Relaxed crystal structures

BaHfGe2O7 (P21/c), relaxed in r2SCAN:
{"group": "P2_1/c", "cell": {"a": 7.596, "b": 10.592, "c": 8.812, "beta": 108.86}, "sites": [["Ba", "4e", 0.1439, 0.3226, 0.0466], ["Hf", "4e", 0.2356, 0.594, 0.7723], ["Ge", "4e", 0.4537, 0.6449, 0.2063], ["Ge", "4e", 0.1517, 0.5947, 0.3453], ["O", "4e", 0.1251, 0.6017, 0.531], ["O", "4e", 0.0093, 0.4881, 0.2082], ["O", "4e", 0.0743, 0.7418, 0.2568], ["O", "4e", 0.3786, 0.5598, 0.3477], ["O", "4e", 0.4683, 0.8026, 0.2724], ["O", "4e", 0.6781, 0.5944, 0.2233], ["O", "4e", 0.2986, 0.6057, 0.0193]]}

Ga2Ge2O7 (C2/m), relaxed in PBEsol:
{"group": "C2/m", "cell": {"a": 6.068, "b": 8.546, "c": 4.906, "beta": 100.77}, "sites": [["Ga", "4g", 0, 0.3077, 0], ["Ge", "4i", 0.2526, 0, 0.3919], ["O", "2c", 0, 0, 0.5], ["O", "4i", 0.431, 0, 0.7349], ["O", "8j", 0.2374, 0.1779, 0.2017]]}

KGe2TaO7 (P-31c), relaxed in r2SCAN:
{"group": "P-31c", "cell": {"a": 5.452, "c": 13.688}, "sites": [["K", "2a", 0, 0, 0.25], ["Ta", "2b", 0, 0, 0], ["Ge", "4f", "1/3", "2/3", 0.1208], ["O", "2c", "1/3", "2/3", 0.25], ["O", "12i", 0.2349, 0.3245, 0.0859]]}

Ga2Ge2O7 (Fd-3m), relaxed in PBEsol:
{"group": "Fd-3m", "origin": 2, "cell": {"a": 9.469}, "sites": [["Ga", "16d", 0.5, 0.5, 0.5], ["Ge", "16c", 0, 0, 0], ["O", "48f", 0.3364, 0.125, 0.125], ["O", "8b", 0.375, 0.375, 0.375]]}
